Relaxed structures: P-3m1 MgCl2(0001) on Pnma PbBr2(100)

12 cells of MgCl2(0001) on 3 of PbBr2(100), with [11-20] along [011]; the film is strained by +3.8% and −3.6% in the plane and +0.1% along its normal. The learned potential PET-MAD placed the film on the substrate, for up to three pairs of terminations. DFT then relaxed up to 6 Å on each side of the interface, with the rest of the substrate held and the rest of the film rigid, and the same atoms of each slab alone.

The interface (60 Br, 96 Cl, 48 Mg and 30 Pb atoms), relaxed in r2SCAN+rVV10:
234
Lattice="4.7317 9.5743 0 -9.4634 9.5743 0 0 0 57.6" pbc="T T F"
Br -5.886 6.446 7.251
Br -1.154 6.446 7.251
Br -5.886 16.02 7.251
Br -8.27 9.353 8.165
Br -3.538 9.353 8.165
Br 1.194 9.353 8.165
Pb -3.482 6.343 9.02
Pb 1.25 6.343 9.02
Pb -3.482 15.918 9.02
Pb -5.918 10.669 9.586
Pb -1.186 10.669 9.586
Pb 3.546 10.669 9.586
Br -1.181 4.074 9.979
Br -5.912 13.649 9.979
Br -1.18 13.649 9.979
Br -5.919 8.073 11.094
Br -1.187 8.073 11.094
Br 3.545 8.073 11.094
Br -8.279 11.191 11.547
Br -3.547 11.191 11.547
Br 1.185 11.191 11.547
Br -3.548 5.545 12.431
Br 1.183 5.545 12.431
Br -3.548 15.12 12.431
Pb -8.28 8.703 13.174
Pb -3.549 8.703 13.174
Pb 1.183 8.703 13.174
Pb -1.183 3.916 13.429
Pb -5.915 13.49 13.429
Pb -1.183 13.49 13.429
Br -5.915 10.324 14.165
Br -1.183 10.324 14.165
Br 3.549 10.324 14.165
Br -5.915 6.341 15.162
Br -1.183 6.341 15.162
Br -5.915 15.915 15.162
Br 1.183 3.233 15.447
Br -3.549 12.808 15.447
Br 1.183 12.808 15.447
Br -8.28 8.825 16.444
Br -3.549 8.825 16.444
Br 1.183 8.825 16.444
Pb -3.549 5.658 17.179
Pb 1.183 5.658 17.179
Pb -3.549 15.233 17.179
Pb -5.915 10.445 17.434
Pb -1.183 10.445 17.434
Pb 3.549 10.445 17.434
Br -1.183 4.037 18.17
Br -5.915 13.612 18.17
Br -1.183 13.612 18.17
Br -5.915 8.021 19.167
Br -1.183 8.021 19.167
Br 3.549 8.021 19.167
Br -8.28 11.128 19.452
Br -3.549 11.128 19.452
Br 1.183 11.128 19.452
Br -3.549 5.537 20.449
Br 1.183 5.537 20.449
Br -3.549 15.111 20.449
Pb -8.28 8.703 21.184
Pb -3.549 8.703 21.184
Pb 1.183 8.703 21.184
Pb -1.183 3.916 21.44
Pb -5.915 13.49 21.44
Pb -1.183 13.49 21.44
Br -5.916 10.337 22.177
Br -1.167 10.332 22.184
Br 3.549 10.326 22.195
Br -5.927 6.377 23.061
Br -1.176 6.374 23.07
Br -5.927 15.967 23.064
Br 1.206 3.269 23.518
Br -3.534 12.838 23.52
Br 1.2 12.85 23.514
Br -8.237 8.843 24.626
Br -3.52 8.817 24.55
Br 1.202 8.844 24.674
Pb -3.568 5.85 25.05
Pb 1.181 5.841 25.067
Pb -3.569 15.409 25.054
Pb -1.475 1.593 25.47
Pb -6.212 11.12 25.451
Pb -1.445 11.147 25.472
Br -1.232 4.612 26.476
Br -5.944 14.13 26.482
Br -1.269 14.146 26.48
Br -3.697 11.186 27.194
Br -8.459 11.333 27.186
Br 1.027 11.388 27.214
Cl -3.517 6.482 30.096
Cl 0.051 6.476 30.131
Cl -5.504 9.69 30.139
Cl -1.922 9.679 30.132
Cl -2.351 16.063 30.146
Cl -1.537 3.264 30.152
Cl 1.627 9.643 30.204
Cl -9.048 9.652 30.214
Cl -7.441 12.878 30.197
Cl -3.926 12.908 30.202
Cl -0.386 12.871 30.165
Cl -5.881 16.057 30.187
Mg -3.369 4.359 31.491
Mg 0.177 4.356 31.518
Mg -5.345 7.562 31.492
Mg -1.79 7.555 31.483
Mg -0.216 10.745 31.531
Mg -7.316 10.75 31.549
Mg -3.765 10.758 31.504
Mg -2.188 13.947 31.549
Mg 1.754 7.547 31.562
Mg 3.33 10.738 31.571
Mg -5.738 13.945 31.581
Mg -4.164 17.129 31.571
Cl 0.321 2.251 32.923
Cl -1.656 5.443 32.864
Cl 1.881 5.438 32.925
Cl -5.181 5.455 32.879
Cl -7.147 8.623 32.91
Cl -3.615 8.625 32.857
Cl -0.092 8.617 32.9
Cl -5.584 11.805 32.922
Cl -2.045 11.81 32.903
Cl 1.497 11.83 32.905
Cl -4.005 15.024 32.939
Cl 3.472 8.618 32.952
Cl -1.423 3.372 35.99
Cl -3.394 6.563 35.99
Cl 0.154 6.564 35.99
Cl -8.915 9.755 35.99
Cl -5.366 9.755 35.99
Cl -1.817 9.755 35.99
Cl 1.732 9.755 35.99
Cl -7.337 12.946 35.99
Cl -3.789 12.946 35.99
Cl -0.24 12.946 35.99
Cl -5.76 16.138 35.99
Cl -2.211 16.138 35.99
Mg -3.248 4.444 37.357
Mg 0.301 4.444 37.357
Mg -5.22 7.636 37.357
Mg -1.671 7.636 37.357
Mg 1.878 7.636 37.357
Mg -7.191 10.827 37.357
Mg -3.643 10.827 37.357
Mg -0.094 10.827 37.357
Mg 3.455 10.827 37.357
Mg -5.614 14.019 37.357
Mg -2.065 14.019 37.357
Mg -4.037 17.21 37.357
Cl 0.448 2.327 38.721
Cl -5.073 5.518 38.721
Cl -1.524 5.518 38.721
Cl 2.025 5.518 38.721
Cl -7.044 8.71 38.721
Cl -3.496 8.71 38.721
Cl 0.053 8.71 38.721
Cl 3.602 8.71 38.721
Cl -5.467 11.901 38.721
Cl -1.918 11.901 38.721
Cl 1.63 11.901 38.721
Cl -3.89 15.092 38.721
Cl -1.423 3.372 41.839
Cl -3.394 6.563 41.839
Cl 0.154 6.564 41.839
Cl -8.915 9.755 41.839
Cl -5.366 9.755 41.839
Cl -1.817 9.755 41.839
Cl 1.732 9.755 41.839
Cl -7.337 12.946 41.839
Cl -3.789 12.946 41.839
Cl -0.24 12.946 41.839
Cl -5.76 16.138 41.839
Cl -2.211 16.138 41.839
Mg -3.248 4.444 43.205
Mg 0.301 4.444 43.205
Mg -5.22 7.636 43.205
Mg -1.671 7.636 43.205
Mg 1.878 7.636 43.205
Mg -7.191 10.827 43.205
Mg -3.643 10.827 43.205
Mg -0.094 10.827 43.205
Mg 3.455 10.827 43.205
Mg -5.614 14.019 43.205
Mg -2.065 14.019 43.205
Mg -4.037 17.21 43.205
Cl 0.448 2.327 44.569
Cl -5.073 5.518 44.569
Cl -1.524 5.518 44.569
Cl 2.025 5.518 44.569
Cl -7.044 8.71 44.569
Cl -3.496 8.71 44.569
Cl 0.053 8.71 44.569
Cl 3.602 8.71 44.569
Cl -5.467 11.901 44.569
Cl -1.918 11.901 44.569
Cl 1.63 11.901 44.569
Cl -3.89 15.092 44.569
Cl -1.31 3.441 47.641
Cl -3.281 6.632 47.641
Cl 0.268 6.632 47.641
Cl -8.801 9.823 47.641
Cl -5.253 9.823 47.641
Cl -1.704 9.823 47.641
Cl 1.845 9.823 47.641
Cl -7.224 13.015 47.641
Cl -3.675 13.015 47.641
Cl -0.127 13.015 47.641
Cl -5.647 16.206 47.641
Cl -2.098 16.206 47.641
Mg -1.162 1.32 49.007
Mg -3.134 4.512 49.007
Mg 0.415 4.512 49.007
Mg -5.105 7.703 49.007
Mg -1.556 7.703 49.007
Mg 1.992 7.703 49.007
Mg -7.077 10.895 49.007
Mg -3.528 10.895 49.007
Mg 0.021 10.895 49.007
Mg -5.5 14.086 49.007
Mg -1.951 14.086 49.007
Mg -3.922 17.277 49.007
Cl 0.56 2.395 50.379
Cl -4.96 5.586 50.379
Cl -1.411 5.586 50.379
Cl 2.137 5.586 50.379
Cl -6.932 8.778 50.379
Cl -3.383 8.778 50.379
Cl 0.166 8.778 50.379
Cl 3.715 8.778 50.379
Cl -5.354 11.969 50.379
Cl -1.806 11.969 50.379
Cl 1.743 11.969 50.379
Cl -3.777 15.161 50.379

The strained slab of P-3m1 MgCl2(0001) alone (96 Cl and 48 Mg atoms), relaxed in r2SCAN+rVV10:
144
Lattice="4.7317 9.5743 0 -9.4634 9.5743 0 0 0 33.6" pbc="T T F"
Cl -1.552 3.296 6.693
Cl -3.525 6.486 6.695
Cl 0.023 6.486 6.694
Cl -9.045 9.678 6.694
Cl -5.497 9.68 6.695
Cl -1.948 9.678 6.695
Cl 1.601 9.678 6.696
Cl -7.467 12.871 6.694
Cl -3.919 12.87 6.694
Cl -0.37 12.87 6.694
Cl -5.891 16.061 6.693
Cl -2.341 16.061 6.695
Mg -3.38 4.37 8.07
Mg 0.169 4.37 8.07
Mg -5.352 7.562 8.071
Mg -1.803 7.561 8.07
Mg 1.746 7.561 8.07
Mg -7.323 10.754 8.069
Mg -3.774 10.754 8.071
Mg -0.226 10.753 8.07
Mg 3.324 10.754 8.07
Mg -5.745 13.945 8.07
Mg -2.197 13.945 8.07
Mg -4.169 17.136 8.07
Cl 0.317 2.249 9.438
Cl -5.203 5.441 9.436
Cl -1.655 5.441 9.437
Cl 1.894 5.44 9.435
Cl -7.176 8.633 9.436
Cl -3.626 8.633 9.436
Cl -0.078 8.632 9.436
Cl 3.471 8.633 9.435
Cl -5.598 11.825 9.436
Cl -2.05 11.825 9.437
Cl 1.499 11.824 9.436
Cl -4.02 15.016 9.437
Cl -1.423 3.373 12.519
Cl -3.395 6.564 12.519
Cl 0.154 6.564 12.519
Cl -8.915 9.756 12.519
Cl -5.366 9.756 12.519
Cl -1.817 9.756 12.519
Cl 1.732 9.756 12.519
Cl -7.338 12.947 12.519
Cl -3.789 12.947 12.519
Cl -0.24 12.947 12.519
Cl -5.76 16.139 12.519
Cl -2.212 16.139 12.519
Mg -3.248 4.445 13.886
Mg 0.3 4.445 13.886
Mg -5.22 7.637 13.886
Mg -1.671 7.637 13.886
Mg 1.878 7.637 13.886
Mg -7.192 10.828 13.886
Mg -3.643 10.828 13.886
Mg -0.094 10.828 13.886
Mg 3.455 10.828 13.886
Mg -5.614 14.02 13.886
Mg -2.066 14.02 13.886
Mg -4.037 17.211 13.886
Cl 0.447 2.328 15.249
Cl -5.073 5.519 15.249
Cl -1.524 5.519 15.249
Cl 2.025 5.519 15.249
Cl -7.045 8.71 15.249
Cl -3.496 8.71 15.249
Cl 0.053 8.71 15.249
Cl 3.602 8.71 15.249
Cl -5.467 11.902 15.249
Cl -1.919 11.902 15.249
Cl 1.63 11.902 15.249
Cl -3.89 15.093 15.249
Cl -1.423 3.373 18.367
Cl -3.395 6.564 18.367
Cl 0.154 6.564 18.367
Cl -8.915 9.756 18.367
Cl -5.366 9.756 18.367
Cl -1.817 9.756 18.367
Cl 1.732 9.756 18.367
Cl -7.338 12.947 18.367
Cl -3.789 12.947 18.367
Cl -0.24 12.947 18.367
Cl -5.76 16.139 18.367
Cl -2.212 16.139 18.367
Mg -3.248 4.445 19.734
Mg 0.3 4.445 19.734
Mg -5.22 7.637 19.734
Mg -1.671 7.637 19.734
Mg 1.878 7.637 19.734
Mg -7.192 10.828 19.734
Mg -3.643 10.828 19.734
Mg -0.094 10.828 19.734
Mg 3.455 10.828 19.734
Mg -5.614 14.02 19.734
Mg -2.066 14.02 19.734
Mg -4.037 17.211 19.734
Cl 0.447 2.328 21.097
Cl -5.073 5.519 21.097
Cl -1.524 5.519 21.097
Cl 2.025 5.519 21.097
Cl -7.045 8.71 21.097
Cl -3.496 8.71 21.097
Cl 0.053 8.71 21.097
Cl 3.602 8.71 21.097
Cl -5.467 11.902 21.097
Cl -1.919 11.902 21.097
Cl 1.63 11.902 21.097
Cl -3.89 15.093 21.097
Cl -1.31 3.442 24.169
Cl -3.281 6.633 24.169
Cl 0.268 6.633 24.169
Cl -8.802 9.824 24.169
Cl -5.253 9.824 24.169
Cl -1.704 9.824 24.169
Cl 1.845 9.824 24.169
Cl -7.224 13.016 24.169
Cl -3.676 13.016 24.169
Cl -0.127 13.016 24.169
Cl -5.647 16.207 24.169
Cl -2.098 16.207 24.169
Mg -1.162 1.321 25.535
Mg -3.134 4.513 25.535
Mg 0.415 4.513 25.535
Mg -5.105 7.704 25.535
Mg -1.557 7.704 25.535
Mg 1.992 7.704 25.535
Mg -7.077 10.896 25.535
Mg -3.528 10.895 25.535
Mg 0.021 10.896 25.535
Mg -5.5 14.087 25.535
Mg -1.951 14.087 25.535
Mg -3.923 17.278 25.535
Cl 0.56 2.396 26.907
Cl -4.96 5.587 26.907
Cl -1.412 5.587 26.907
Cl 2.137 5.587 26.907
Cl -6.932 8.779 26.907
Cl -3.383 8.779 26.907
Cl 0.166 8.779 26.907
Cl 3.714 8.779 26.907
Cl -5.355 11.97 26.907
Cl -1.806 11.97 26.907
Cl 1.743 11.97 26.907
Cl -3.777 15.162 26.907

The interface (60 Br, 96 Cl, 48 Mg and 30 Pb atoms), relaxed in r2SCAN+rVV10:
234
Lattice="4.7317 9.5743 0 -9.4634 9.5743 0 0 0 60.48" pbc="T T F"
Br -3.547 4.79 7.333
Br 1.184 4.79 7.333
Br -3.547 14.365 7.333
Pb -1.185 3.89 8.829
Pb -5.916 13.465 8.829
Pb -1.185 13.465 8.829
Br -5.914 6.201 10.392
Br -1.183 6.201 10.392
Br -5.914 15.776 10.392
Br 1.186 3.035 10.86
Br -3.546 12.609 10.86
Br 1.186 12.609 10.86
Br -8.281 8.888 11.606
Br -3.55 8.888 11.606
Br 1.182 8.888 11.606
Pb -3.549 5.577 12.442
Pb 1.183 5.577 12.442
Pb -3.549 15.151 12.442
Pb -5.919 10.359 12.803
Pb -1.187 10.359 12.803
Pb 3.545 10.359 12.803
Br -1.184 4.048 13.524
Br -5.916 13.622 13.524
Br -1.184 13.622 13.524
Br -5.915 8.021 14.513
Br -1.183 8.021 14.513
Br 3.549 8.021 14.513
Br -8.28 11.128 14.798
Br -3.549 11.128 14.798
Br 1.183 11.128 14.798
Br -3.549 5.537 15.795
Br 1.183 5.537 15.795
Br -3.549 15.111 15.795
Pb -8.28 8.703 16.531
Pb -3.549 8.703 16.531
Pb 1.183 8.703 16.531
Pb -1.183 3.916 16.786
Pb -5.915 13.49 16.786
Pb -1.183 13.49 16.786
Br -5.915 10.324 17.522
Br -1.183 10.324 17.522
Br 3.549 10.324 17.522
Br -5.915 6.341 18.519
Br -1.183 6.341 18.519
Br -5.915 15.915 18.519
Br 1.183 3.233 18.804
Br -3.549 12.808 18.804
Br 1.183 12.808 18.804
Br -8.28 8.825 19.801
Br -3.549 8.825 19.801
Br 1.183 8.825 19.801
Pb -3.549 5.658 20.536
Pb 1.183 5.658 20.536
Pb -3.549 15.233 20.536
Pb -5.915 10.445 20.791
Pb -1.183 10.445 20.791
Pb 3.549 10.445 20.791
Br -1.183 4.037 21.527
Br -5.915 13.612 21.527
Br -1.183 13.612 21.527
Br -5.915 8.021 22.524
Br -1.183 8.021 22.524
Br 3.549 8.021 22.524
Br -8.28 11.128 22.809
Br -3.549 11.128 22.809
Br 1.183 11.128 22.809
Br -3.551 5.534 23.8
Br 1.18 5.544 23.803
Br -3.545 15.114 23.802
Pb -8.297 8.778 24.506
Pb -3.565 8.778 24.505
Pb 1.169 8.78 24.505
Pb -1.183 3.963 24.846
Pb -1.184 13.536 24.845
Pb -5.916 13.549 24.851
Br -5.92 10.242 25.694
Br -1.189 10.243 25.695
Br 3.548 10.248 25.693
Br -5.905 6.469 26.506
Br -1.194 6.475 26.497
Br -5.904 16.058 26.499
Br 1.193 3.294 26.846
Br -3.561 12.86 26.848
Br 1.187 12.853 26.834
Pb -3.543 5.509 28.49
Pb 1.166 5.545 28.476
Pb -3.532 15.108 28.478
Br -1.175 4.367 29.8
Br -1.17 13.927 29.786
Br -5.925 14.065 29.824
Cl 0.172 3.006 32.946
Cl -1.835 6.237 32.948
Cl 1.719 6.207 32.923
Cl -0.252 9.407 32.934
Cl 3.313 9.399 32.922
Cl 1.331 12.602 32.917
Cl -4.174 15.773 32.936
Cl -5.364 6.229 32.96
Cl -7.33 9.397 32.957
Cl -3.796 9.401 32.973
Cl -5.755 12.558 33.003
Cl -2.231 12.58 32.976
Mg 0.298 0.9 34.314
Mg -1.67 4.092 34.282
Mg 1.877 4.08 34.321
Mg -7.196 7.281 34.326
Mg -3.647 7.287 34.348
Mg -0.099 7.289 34.311
Mg 3.45 7.281 34.289
Mg -2.071 10.477 34.339
Mg 1.48 10.482 34.289
Mg -4.039 13.653 34.343
Mg -0.489 13.665 34.301
Mg -5.619 10.468 34.364
Cl -1.535 1.975 35.67
Cl -3.495 5.153 35.684
Cl 0.044 5.165 35.674
Cl -5.479 8.349 35.719
Cl -1.913 8.359 35.706
Cl 1.631 8.36 35.668
Cl -7.459 11.539 35.718
Cl -3.889 11.538 35.734
Cl -0.331 11.548 35.685
Cl -2.314 14.74 35.696
Cl -5.873 14.752 35.684
Cl -4.301 17.925 35.681
Cl 0.274 3.1 38.78
Cl -5.247 6.292 38.78
Cl -1.698 6.292 38.78
Cl 1.851 6.292 38.78
Cl -7.218 9.483 38.78
Cl -3.669 9.483 38.78
Cl -0.12 9.483 38.78
Cl 3.428 9.483 38.78
Cl -5.641 12.675 38.78
Cl -2.092 12.675 38.78
Cl 1.457 12.675 38.78
Cl -4.064 15.866 38.78
Mg 0.42 0.981 40.147
Mg -1.552 4.173 40.147
Mg 1.997 4.173 40.147
Mg -7.072 7.364 40.147
Mg -3.523 7.364 40.147
Mg 0.026 7.364 40.147
Mg 3.574 7.364 40.147
Mg -5.495 10.555 40.147
Mg -1.946 10.555 40.147
Mg 1.603 10.555 40.147
Mg -3.917 13.747 40.147
Mg -0.369 13.747 40.147
Cl -1.405 2.055 41.511
Cl -3.376 5.246 41.511
Cl 0.173 5.246 41.511
Cl -5.348 8.438 41.511
Cl -1.799 8.438 41.511
Cl 1.75 8.438 41.511
Cl -7.319 11.629 41.511
Cl -3.771 11.629 41.511
Cl -0.222 11.629 41.511
Cl -5.742 14.82 41.511
Cl -2.193 14.82 41.511
Cl -4.165 18.012 41.511
Cl 0.274 3.1 44.629
Cl -5.247 6.292 44.629
Cl -1.698 6.292 44.629
Cl 1.851 6.292 44.629
Cl -7.218 9.483 44.629
Cl -3.669 9.483 44.629
Cl -0.12 9.483 44.629
Cl 3.428 9.483 44.629
Cl -5.641 12.675 44.629
Cl -2.092 12.675 44.629
Cl 1.457 12.675 44.629
Cl -4.064 15.866 44.629
Mg 0.42 0.981 45.995
Mg -1.552 4.173 45.995
Mg 1.997 4.173 45.995
Mg -7.072 7.364 45.995
Mg -3.523 7.364 45.995
Mg 0.026 7.364 45.995
Mg 3.574 7.364 45.995
Mg -5.495 10.555 45.995
Mg -1.946 10.555 45.995
Mg 1.603 10.555 45.995
Mg -3.917 13.747 45.995
Mg -0.369 13.747 45.995
Cl -1.405 2.055 47.359
Cl -3.376 5.246 47.359
Cl 0.173 5.246 47.359
Cl -5.348 8.438 47.359
Cl -1.799 8.438 47.359
Cl 1.75 8.438 47.359
Cl -7.319 11.629 47.359
Cl -3.771 11.629 47.359
Cl -0.222 11.629 47.359
Cl -5.742 14.82 47.359
Cl -2.193 14.82 47.359
Cl -4.165 18.012 47.359
Cl 0.387 3.169 50.431
Cl -5.133 6.36 50.431
Cl -1.585 6.36 50.431
Cl 1.964 6.36 50.431
Cl -7.105 9.552 50.431
Cl -3.556 9.552 50.431
Cl -0.007 9.552 50.431
Cl 3.542 9.552 50.431
Cl -5.528 12.743 50.431
Cl -1.979 12.743 50.431
Cl 1.57 12.743 50.431
Cl -3.95 15.934 50.431
Mg -1.437 4.24 51.797
Mg -6.957 7.431 51.797
Mg -3.409 7.431 51.797
Mg 0.14 7.431 51.797
Mg -8.929 10.623 51.797
Mg -5.38 10.623 51.797
Mg -1.831 10.623 51.797
Mg 1.717 10.623 51.797
Mg -7.352 13.814 51.797
Mg -3.803 13.814 51.797
Mg -0.254 13.814 51.797
Mg -5.775 17.006 51.797
Cl -1.292 2.123 53.169
Cl -3.264 5.314 53.169
Cl 0.285 5.314 53.169
Cl -5.235 8.506 53.169
Cl -1.686 8.506 53.169
Cl 1.862 8.506 53.169
Cl -7.207 11.697 53.169
Cl -3.658 11.697 53.169
Cl -0.109 11.697 53.169
Cl -5.63 14.889 53.169
Cl -2.081 14.889 53.169
Cl -4.052 18.08 53.169
